Relaxed structures: P21/c Bi2O3(010) on Cmcm BaZnOS(110)

2 cells of Bi2O3(010) on 2 of BaZnOS(110), with [100] along [001]; the film is strained by +3.9% and −2.3% in the plane and −1.6% along its normal. The learned potential PET-MAD placed the film on the substrate, for up to three pairs of terminations. DFT then relaxed up to 6 Å on each side of the interface, with the rest of the substrate held and the rest of the film rigid, and the same atoms of each slab alone.

The interface (20 Ba, 40 Bi, 80 O, 20 S and 20 Zn atoms), relaxed in r2SCAN+rVV10:
180
Lattice="6.0943 0 0 0 13.4263 0 0 0 51.2" pbc="T T F"
S 1.523 3.465 6.594
S 1.523 10.178 6.594
Ba 4.57 2.953 7.175
Ba 4.57 9.666 7.175
Ba 1.523 0.067 7.838
Ba 1.523 6.78 7.838
S 4.569 6.024 7.927
S 4.569 12.737 7.927
Zn 1.523 3.237 8.856
Zn 1.523 9.95 8.856
O 3.061 2.078 9.338
O 6.072 2.082 9.339
O 3.061 8.791 9.338
O 6.072 8.795 9.339
Zn 4.569 0.824 9.662
Zn 4.569 7.537 9.662
S 1.524 5.017 10.413
S 1.524 11.73 10.413
Ba 4.571 3.988 10.787
Ba 4.571 10.701 10.787
Ba 1.522 1.367 11.565
Ba 1.522 8.08 11.565
S 4.569 0.287 11.915
S 4.569 7 11.915
Zn 1.524 4.467 12.679
Zn 1.524 11.18 12.679
O 0 3.259 13.05
O 3.047 3.259 13.05
O 0 9.972 13.05
O 3.047 9.972 13.05
Zn 4.571 2.05 13.42
Zn 4.571 8.764 13.42
S 1.524 6.209 14.202
S 1.524 12.922 14.202
Ba 4.571 5.146 14.528
Ba 4.571 11.859 14.528
Ba 1.524 2.523 15.331
Ba 1.524 9.236 15.331
S 4.571 1.46 15.657
S 4.571 8.173 15.657
Zn 1.524 5.619 16.439
Zn 1.524 12.332 16.439
O 0 4.41 16.809
O 3.047 4.41 16.809
O 0 11.123 16.809
O 3.047 11.123 16.809
Zn 4.571 3.202 17.179
Zn 4.571 9.915 17.179
S 1.524 0.647 17.962
S 1.524 7.36 17.962
Ba 4.571 6.297 18.287
Ba 4.571 13.01 18.287
Ba 1.524 3.675 19.09
Ba 1.524 10.388 19.09
S 4.571 2.611 19.416
S 4.571 9.325 19.416
Zn 1.563 6.741 20.172
Zn 1.456 0.092 20.261
O 3.081 5.553 20.541
O 0.041 5.533 20.554
O 2.966 12.291 20.576
O 6.033 12.283 20.576
Zn 4.49 11.113 20.887
Zn 4.597 4.32 20.959
S 1.484 8.417 21.779
S 1.433 1.858 21.868
Ba 4.628 7.334 21.924
Ba 4.463 0.86 22.142
Ba 1.373 11.383 22.812
Ba 1.529 5.087 22.965
S 4.365 10.201 23.008
S 4.613 3.939 23.234
Zn 1.335 0.742 23.922
Zn 2.453 8.506 23.964
O 5.898 13.102 24.05
O 3.169 6.798 24.11
O 2.967 13.266 24.176
Zn 4.363 11.959 24.407
Zn 4.565 5.701 24.893
O 0.024 6.896 24.928
O 1.754 9.808 25.168
Bi 5.653 8.968 25.592
Bi 2.609 2.846 25.793
O 1.137 4.356 26.142
O 3.952 4.493 26.291
O 4.48 11.185 26.271
Bi 1.615 6.608 26.747
Bi 4.559 0.078 26.814
O 0.804 1.739 26.828
O 3.827 8.397 26.943
Bi 2.712 10.348 27.17
O 0.515 8.533 27.459
O 3.47 2.015 27.566
Bi 5.694 3.795 27.561
O 2.704 12.741 27.613
O 5.963 5.944 27.887
Bi 1.569 0.876 28.608
O 5.671 13.218 28.624
O 2.746 6.491 28.782
Bi 4.646 7.608 28.763
O 4.092 9.955 29.448
O 1.064 3.309 29.482
Bi 3.104 4.239 29.621
Bi 0.046 10.927 29.611
Bi 4.261 0.321 30.723
Bi 1.243 7.007 30.688
O 1.116 9.362 30.741
O 4.169 2.637 30.774
O 5.046 5.267 30.779
O 1.999 11.98 30.779
O 2.261 5.089 31.377
O 5.308 11.803 31.377
O 0.092 1.007 31.454
Bi 6.092 3.32 31.461
O 3.139 7.72 31.454
Bi 3.045 10.034 31.461
Bi 4.218 6.104 32.566
Bi 1.17 12.817 32.566
O 3.165 0.443 32.655
O 0.118 7.156 32.655
O 4.689 3.798 33.465
O 1.642 10.511 33.465
Bi 2.691 2.746 33.559
Bi 5.739 9.459 33.559
O 0.737 1.729 34.748
O 1.614 4.361 34.676
Bi 1.516 6.674 34.66
O 3.784 8.443 34.748
O 4.661 11.074 34.676
Bi 4.563 13.387 34.66
O 3.518 1.91 35.345
O 0.47 8.623 35.345
Bi 5.789 3.685 35.426
O 5.694 5.999 35.417
Bi 2.742 10.398 35.426
O 2.647 12.713 35.417
Bi 1.569 0.902 36.537
Bi 4.616 7.615 36.537
O 2.615 6.561 36.622
O 5.662 13.274 36.622
O 1.097 3.203 37.429
O 4.144 9.916 37.429
Bi 3.093 4.261 37.522
Bi 0.046 10.974 37.522
Bi 4.271 0.334 38.629
O 4.173 2.649 38.642
Bi 1.223 7.047 38.629
O 1.126 9.362 38.642
O 5.046 5.267 38.711
O 1.999 11.98 38.711
O 2.261 5.089 39.31
O 5.308 11.803 39.31
O 0.092 1.007 39.386
Bi 6.092 3.32 39.394
O 3.139 7.72 39.386
Bi 3.045 10.034 39.394
O 3.102 0.468 40.546
Bi 4.215 6.133 40.477
O 0.055 7.181 40.546
Bi 1.168 12.846 40.477
O 4.766 3.788 41.511
O 1.719 10.501 41.511
Bi 2.7 2.671 41.559
Bi 5.747 9.384 41.559
O 1.534 4.273 42.638
O 4.582 10.986 42.638
O 0.843 1.663 42.661
Bi 1.609 6.551 42.724
O 3.89 8.376 42.661
Bi 4.657 13.264 42.724
O 3.648 1.849 43.251
O 0.6 8.562 43.251
Bi 5.734 3.588 43.358
Bi 2.687 10.301 43.358
O 5.73 5.929 43.519
O 2.682 12.642 43.519
Bi 1.568 0.751 44.444
Bi 4.615 7.465 44.444
O 2.783 6.47 44.488
O 5.83 13.183 44.488

The strained slab of P21/c Bi2O3(010) alone (40 Bi and 60 O atoms), relaxed in r2SCAN+rVV10:
100
Lattice="6.0943 0 0 0 13.4263 0 0 0 32" pbc="T T F"
Bi 2.592 2.853 6.634
O 4.439 3.843 6.587
Bi 5.639 9.566 6.634
O 1.393 10.556 6.587
O 1.492 4.405 7.538
O 4.54 11.118 7.538
Bi 4.539 0.037 7.701
Bi 1.492 6.751 7.701
O 0.563 1.781 7.807
O 3.61 8.495 7.808
Bi 5.616 3.789 8.338
Bi 2.569 10.503 8.338
O 3.338 1.959 8.422
O 5.689 6.071 8.396
O 0.292 8.673 8.422
O 2.641 12.785 8.395
Bi 1.476 0.94 9.507
O 2.471 6.54 9.53
Bi 4.524 7.653 9.507
O 5.518 13.253 9.53
O 1.085 3.148 10.513
O 4.133 9.861 10.513
Bi 3.02 4.188 10.569
Bi 6.067 10.901 10.569
Bi 4.181 0.281 11.674
O 4.101 2.614 11.658
O 4.965 5.236 11.736
Bi 1.134 6.994 11.674
O 1.054 9.327 11.658
O 1.917 11.949 11.736
O 2.18 5.058 12.334
O 5.227 11.771 12.334
O 0.01 0.976 12.411
Bi 6.011 3.289 12.418
O 3.058 7.689 12.411
Bi 2.964 10.002 12.418
Bi 4.136 6.072 13.523
Bi 1.089 12.786 13.523
O 3.084 0.412 13.612
O 0.036 7.125 13.612
O 4.607 3.767 14.421
O 1.56 10.48 14.421
Bi 2.61 2.715 14.515
Bi 5.657 9.428 14.515
O 1.532 4.329 15.633
Bi 1.434 6.643 15.616
O 4.579 11.043 15.633
Bi 4.481 13.356 15.616
O 0.655 1.698 15.705
O 3.702 8.411 15.705
O 3.436 1.879 16.302
O 0.389 8.592 16.302
Bi 5.708 3.654 16.383
O 5.613 5.968 16.374
Bi 2.66 10.367 16.383
O 2.566 12.681 16.374
Bi 1.487 0.871 17.494
Bi 4.534 7.584 17.494
O 2.533 6.529 17.579
O 5.58 13.243 17.579
O 1.016 3.172 18.386
O 4.063 9.885 18.386
Bi 3.012 4.23 18.479
Bi 6.059 10.943 18.479
Bi 4.189 0.303 19.585
O 4.092 2.618 19.599
Bi 1.142 7.016 19.585
O 1.045 9.331 19.599
O 4.965 5.236 19.668
O 1.917 11.949 19.668
O 0.01 0.976 20.343
O 2.18 5.058 20.267
O 3.058 7.689 20.343
O 5.227 11.771 20.267
Bi 6.011 3.289 20.351
Bi 2.964 10.002 20.351
Bi 4.133 6.102 21.434
Bi 1.086 12.815 21.434
O 3.021 0.437 21.502
O 6.068 7.15 21.502
Bi 2.619 2.639 22.516
O 4.684 3.756 22.468
Bi 5.666 9.352 22.516
O 1.637 10.47 22.468
O 0.761 1.632 23.618
O 1.453 4.242 23.595
O 3.808 8.345 23.618
O 4.5 10.955 23.595
Bi 1.528 6.52 23.681
Bi 4.575 13.233 23.681
O 3.566 1.818 24.208
O 0.519 8.531 24.208
Bi 5.652 3.557 24.315
Bi 2.605 10.27 24.315
O 5.648 5.898 24.475
O 2.601 12.611 24.475
Bi 1.487 0.72 25.4
O 2.701 6.438 25.445
Bi 4.534 7.434 25.4
O 5.749 13.152 25.445

The interface (20 Ba, 40 Bi, 80 O, 20 S and 20 Zn atoms), relaxed in r2SCAN+rVV10:
180
Lattice="6.0943 0 0 0 13.4263 0 0 0 51.2" pbc="T T F"
Ba 1.526 0.262 6.576
S 4.569 5.927 6.594
Ba 1.526 6.975 6.576
S 4.569 12.64 6.594
Zn 1.525 3.242 7.911
Zn 1.525 9.956 7.911
O 0.084 2.05 7.989
O 2.96 2.047 7.983
O 0.084 8.763 7.989
O 2.96 8.76 7.983
Zn 4.571 0.891 8.102
Zn 4.571 7.605 8.102
S 1.524 5.123 9.055
S 1.524 11.836 9.055
Ba 4.571 4.001 9.184
Ba 4.571 10.714 9.184
Ba 1.522 1.305 10.329
Ba 1.522 8.018 10.329
S 4.568 0.315 10.469
S 4.568 7.028 10.469
Zn 1.524 4.447 11.305
Zn 1.524 11.161 11.305
O 0 3.259 11.644
O 3.047 3.259 11.644
O 0 9.972 11.644
O 3.047 9.972 11.644
Zn 4.571 2.05 12.014
Zn 4.571 8.764 12.014
S 1.524 6.209 12.796
S 1.524 12.922 12.796
Ba 4.571 5.146 13.122
Ba 4.571 11.859 13.122
Ba 1.524 2.523 13.925
Ba 1.524 9.236 13.925
S 4.571 1.46 14.251
S 4.571 8.173 14.251
Zn 1.524 5.619 15.033
Zn 1.524 12.332 15.033
O 0 4.41 15.403
O 3.047 4.41 15.403
O 0 11.123 15.403
O 3.047 11.123 15.403
Zn 4.571 3.202 15.773
Zn 4.571 9.915 15.773
S 1.524 0.647 16.556
S 1.524 7.36 16.556
Ba 4.571 6.297 16.881
Ba 4.571 13.01 16.881
Ba 1.524 3.675 17.685
Ba 1.524 10.388 17.685
S 4.571 2.611 18.01
S 4.571 9.325 18.01
Zn 1.524 0.057 18.793
Zn 1.524 6.77 18.793
O 3.032 5.535 19.146
O 6.084 5.537 19.143
O 0.013 12.273 19.163
O 3.064 12.277 19.166
Zn 4.588 11.078 19.511
Zn 4.558 4.359 19.553
S 1.599 1.812 20.326
S 1.442 8.486 20.335
Ba 4.645 0.843 20.483
Ba 4.492 7.405 20.592
Ba 1.452 4.834 21.49
Ba 1.618 11.491 21.502
S 4.602 10.358 21.746
S 4.551 3.78 21.847
O 0.143 0.024 22.649
Zn 1.785 1.125 22.61
O 2.882 6.722 22.716
Zn 1.279 7.855 22.665
O 3.367 0.049 22.79
Zn 4.793 12.245 22.847
O 5.831 6.691 22.919
Zn 4.307 5.545 23.341
S 1.295 9.612 24.145
Ba 5.046 1.728 24.222
S 1.847 2.896 24.162
Ba 4.236 8.452 24.284
O 3.722 5.995 25.335
Bi 1.487 5.405 25.544
Bi 4.297 11.965 25.925
O 5.977 13.324 25.916
O 3.146 0.2 26.474
O 0.4 7.05 26.656
Bi 3.249 2.676 26.909
O 5.631 4.35 26.878
Bi 0.456 9.31 26.894
O 4.337 8.691 27.147
O 2.408 11.016 27.073
Bi 4.571 6.284 27.349
O 2.284 4.595 27.387
Bi 1.316 13.09 27.5
O 1.484 1.916 27.759
O 5.145 11.338 27.754
Bi 0.241 3.545 28.719
Bi 3.417 10.111 28.702
O 4.397 2.516 28.76
O 1.393 8.966 28.831
O 5.89 5.785 29.572
Bi 1.858 6.74 29.709
O 2.947 12.345 29.665
Bi 4.879 13.408 29.728
Bi 3.003 2.808 30.823
Bi 6.075 9.508 30.828
O 5.968 11.859 30.799
O 0.741 1.047 30.889
O 2.918 5.131 30.852
O 3.788 7.76 30.889
O 4.051 0.869 31.487
O 1.003 7.582 31.487
O 4.928 3.499 31.564
Bi 4.835 5.813 31.571
O 1.881 10.213 31.564
Bi 1.787 12.526 31.571
Bi 6.007 1.883 32.676
Bi 2.96 8.596 32.676
O 1.907 2.936 32.765
O 4.955 9.649 32.765
O 3.431 6.29 33.575
O 0.384 13.003 33.575
Bi 1.434 5.238 33.669
Bi 4.481 11.951 33.669
O 3.403 0.14 34.786
Bi 3.305 2.453 34.77
O 0.356 6.853 34.786
Bi 0.258 9.166 34.77
O 5.573 4.222 34.858
O 2.526 10.935 34.858
O 1.389 1.779 35.528
O 2.26 4.402 35.455
Bi 4.531 6.178 35.536
O 4.437 8.492 35.528
O 5.307 11.116 35.455
Bi 1.484 12.891 35.536
Bi 0.311 3.394 36.647
Bi 3.358 10.107 36.647
O 4.404 2.34 36.732
O 1.357 9.053 36.732
O 5.934 5.696 37.539
O 2.887 12.409 37.539
Bi 4.883 0.04 37.632
Bi 1.835 6.753 37.632
Bi 3.013 2.826 38.739
Bi 6.06 9.539 38.739
O 0.741 1.047 38.821
O 2.916 5.141 38.752
O 3.788 7.76 38.821
O 5.963 11.854 38.752
O 4.051 0.869 39.42
O 1.003 7.582 39.42
O 4.928 3.499 39.496
Bi 4.835 5.813 39.504
O 1.881 10.213 39.496
Bi 1.787 12.526 39.504
Bi 6.004 1.913 40.587
Bi 2.957 8.626 40.587
O 1.844 2.96 40.656
O 4.892 9.674 40.656
O 3.508 6.28 41.621
O 0.461 12.993 41.621
Bi 1.442 5.163 41.669
Bi 4.489 11.876 41.669
O 3.324 0.052 42.748
O 0.277 6.765 42.748
Bi 3.399 2.33 42.834
O 5.679 4.155 42.771
Bi 0.351 9.044 42.834
O 2.632 10.868 42.771
O 2.39 4.341 43.361
O 5.437 11.055 43.361
Bi 4.476 6.08 43.468
Bi 1.429 12.794 43.468
O 1.425 1.708 43.629
O 4.472 8.421 43.629
O 4.572 2.249 44.598
Bi 0.31 3.244 44.553
O 1.525 8.962 44.598
Bi 3.357 9.957 44.553

The interface (20 Ba, 40 Bi, 80 O, 20 S and 20 Zn atoms), relaxed in r2SCAN+rVV10:
180
Lattice="6.0943 0 0 0 13.4263 0 0 0 51.84" pbc="T T F"
Zn 1.523 2.069 6.79
Zn 1.523 8.782 6.79
O 3.07 1.114 7.152
O 6.076 1.108 7.155
O 3.07 7.827 7.152
O 6.076 7.821 7.155
Zn 4.57 0.054 7.39
Zn 4.57 6.768 7.39
S 1.522 4.039 7.881
S 1.522 10.752 7.881
Ba 4.571 2.984 8.307
Ba 4.571 9.697 8.307
Ba 1.523 0.135 9.16
Ba 1.523 6.848 9.16
S 4.567 5.845 9.48
S 4.567 12.558 9.48
Zn 1.524 3.32 10.14
Zn 1.524 10.033 10.14
O 3.054 2.145 10.576
O 6.088 2.144 10.577
O 3.054 8.859 10.576
O 6.088 8.857 10.577
Zn 4.57 0.936 10.937
Zn 4.57 7.65 10.937
S 1.524 5.057 11.734
S 1.524 11.771 11.734
Ba 4.571 3.994 12.06
Ba 4.571 10.707 12.06
Ba 1.524 1.372 12.863
Ba 1.524 8.085 12.863
S 4.571 0.308 13.189
S 4.571 7.022 13.189
Zn 1.524 4.467 13.971
Zn 1.524 11.18 13.971
O 0 3.259 14.341
O 3.047 3.259 14.341
O 0 9.972 14.341
O 3.047 9.972 14.341
Zn 4.571 2.05 14.711
Zn 4.571 8.764 14.711
S 1.524 6.209 15.494
S 1.524 12.922 15.494
Ba 4.571 5.146 15.819
Ba 4.571 11.859 15.819
Ba 1.524 2.523 16.623
Ba 1.524 9.236 16.623
S 4.571 1.46 16.948
S 4.571 8.173 16.948
Zn 1.524 5.619 17.731
Zn 1.524 12.332 17.731
O 0 4.41 18.101
O 3.047 4.41 18.101
O 0 11.123 18.101
O 3.047 11.123 18.101
Zn 4.571 3.202 18.471
Zn 4.571 9.915 18.471
S 1.486 0.676 19.218
S 1.531 7.335 19.289
Ba 4.554 12.999 19.496
Ba 4.58 6.288 19.634
Ba 1.523 3.661 20.405
Ba 1.509 10.379 20.456
S 4.559 2.704 20.696
S 4.542 9.315 20.733
Zn 1.571 0.097 21.459
Zn 1.49 6.8 21.549
O 3.121 12.354 21.634
O 0.113 5.443 21.901
O 0.046 12.268 21.901
O 3.093 5.657 22.026
Zn 4.513 11.101 22.216
Zn 4.614 4.417 22.331
Ba 4.656 0.833 23.015
S 1.616 1.66 23.142
S 1.303 8.435 23.145
Ba 4.313 7.637 23.548
Ba 1.613 4.793 24.129
Ba 1.183 11.851 24.297
S 4.617 3.796 24.548
S 4.289 10.817 24.471
O 2.901 6.963 25.901
O 6.059 0.113 26.057
Bi 1.078 8.145 26.207
Bi 4.024 1.153 26.265
O 5.994 6.407 26.6
O 3 12.897 27.129
Bi 6.04 3.855 27.253
Bi 3.188 10.607 27.338
O 2.224 2.125 27.39
O 5.139 8.965 27.471
Bi 4.141 6.894 27.707
O 1.07 11.226 27.816
Bi 1.032 0.076 27.881
O 4.992 2.003 27.951
O 4.245 4.631 28.016
O 1.879 8.594 28.183
O 1.034 4.111 29.125
Bi 2.98 3.041 29.155
Bi 0.046 9.744 29.163
O 4.117 10.937 29.21
O 5.658 7.499 30.024
O 2.617 0.842 30.055
Bi 1.559 6.526 30.12
Bi 4.588 13.229 30.146
O 5.671 1.378 31.246
Bi 5.754 3.723 31.234
O 2.606 8.079 31.249
Bi 2.717 10.415 31.238
O 3.491 5.462 31.297
O 0.444 12.175 31.297
O 0.706 5.64 31.895
O 3.753 12.353 31.895
Bi 1.49 0.696 31.979
O 1.584 3.009 31.972
Bi 4.537 7.409 31.979
O 4.631 9.722 31.972
Bi 2.662 4.626 33.084
Bi 5.709 11.339 33.084
O 4.657 3.573 33.173
O 1.61 10.286 33.173
O 0.086 0.218 33.983
O 3.133 6.931 33.983
Bi 4.183 1.27 34.076
Bi 1.136 7.983 34.076
Bi 6.054 4.056 35.177
O 0.058 6.369 35.194
Bi 3.007 10.769 35.177
O 3.105 13.082 35.194
O 2.228 2.287 35.266
O 5.276 9 35.266
Bi 1.187 0.331 35.944
O 5.009 2.106 35.863
O 4.139 4.73 35.935
Bi 4.234 7.044 35.944
O 1.962 8.819 35.863
O 1.092 11.443 35.935
Bi 3.06 3.114 37.055
O 1.059 4.169 37.14
Bi 0.013 9.828 37.055
O 4.106 10.882 37.14
O 2.589 0.813 37.947
O 5.636 7.526 37.947
Bi 1.538 6.468 38.04
Bi 4.585 13.181 38.04
Bi 5.762 3.682 39.147
Bi 2.715 10.395 39.147
O 5.665 1.367 39.16
O 3.491 5.462 39.229
O 2.618 8.081 39.16
O 0.444 12.175 39.229
O 0.706 5.64 39.828
O 3.753 12.353 39.828
Bi 1.49 0.696 39.911
O 1.584 3.009 39.904
Bi 4.537 7.409 39.911
O 4.631 9.722 39.904
Bi 2.659 4.596 40.995
Bi 5.707 11.309 40.995
O 4.594 3.548 41.063
O 1.547 10.261 41.063
O 0.163 0.229 42.029
O 3.211 6.942 42.029
Bi 4.192 1.346 42.077
Bi 1.145 8.059 42.077
O 2.334 2.353 43.179
Bi 0.054 4.178 43.242
O 6.073 6.457 43.156
O 5.381 9.066 43.179
Bi 3.101 10.891 43.242
O 3.026 13.17 43.156
O 5.139 2.167 43.769
O 2.092 8.88 43.769
Bi 1.131 0.428 43.876
Bi 4.178 7.141 43.876
O 4.174 4.8 44.036
O 1.127 11.513 44.036
Bi 3.06 3.265 44.961
O 1.227 4.26 45.006
Bi 0.013 9.978 44.961
O 4.275 10.973 45.006
